Crystal record: Sr3As2O4Te2 (R-3m)

Sr3As2O4Te2 was modelled from Sr3Bi2S4Te2 (R-3m; itself a constructed crystal) by replacing S by O, then replacing Bi by As.

Our DFT code relaxed the cell in rVV10, with our DFT code's soft PAW datasets, plane waves to 420 eV, Gaussian smearing of 0.1 eV. That geometry also served for the hybrid HSE06+D3(BJ) (our DFT code) and the hybrid HISS+SOC (our DFT code).

Computing times, on virtual CPUs of a shared AMD EPYC server
Method | k-points | One run
rVV10 (our DFT code) | 10×10×10 | 2.3 min on 1 CPU
r2SCAN+D3(BJ) (VASP) | 10×10×10 | not given
HISS+SOC (our DFT code) | 6×6×6 | 3.2 min on 16 CPUs
HSE06+D3(BJ) (our DFT code) | 10×10×10 | 67 s on 16 CPUs
One run is the wall time to compute the 11-atom cell from scratch, at fixed geometry with those k-points, plus any analysis of its bands, orbitals and charges, which differs between methods.

A machine-learned potential finds that this structure, once disturbed, distorts and gains at least 51 meV per atom. HISS is a doubly range-separated hybrid on PBE, with exact exchange only at middle range. The geometry comes from the rVV10 functional, which tends to make lattice constants too large, by up to about 3%.

Property | Method and value
Band gap (eV) | rVV10 gives 1.56, HSE06+D3(BJ) gives 2.18, HISS+SOC gives 2.14
Formation energy (eV/atom) | rVV10 gives −1.711
Volume per atom (Å³) | rVV10 gives 20.26
Harmonic-mean electron mass (m_e) | HSE06+D3(BJ) gives 0.456
Harmonic-mean hole mass (m_e) | rVV10 gives 0.30, HSE06+D3(BJ) gives 0.35
Highest TO phonon at Γ (cm⁻¹) | rVV10 gives 412

In rVV10 the gap is nearly direct; the valence edge is mainly Te p and As p.

At 0 K, rVV10 finds it unstable, with imaginary vibration at the zone centre (down to 38i cm⁻¹).

The crystal is trigonal, R-3m (No. 166, hexagonal axes), with a = 3.750 Å, c = 54.895 Å. Its sites are O 6c (0, 0, 0.0790), 6c (0, 0, 0.3602); Sr 3a (0, 0, 0), 6c (0, 0, 0.2795); Te 6c (0, 0, 0.1984); As 6c (0, 0, 0.4369). Sr has 6 O at 2.57 to 2.62 Å; Te has 3 As at 2.77 Å.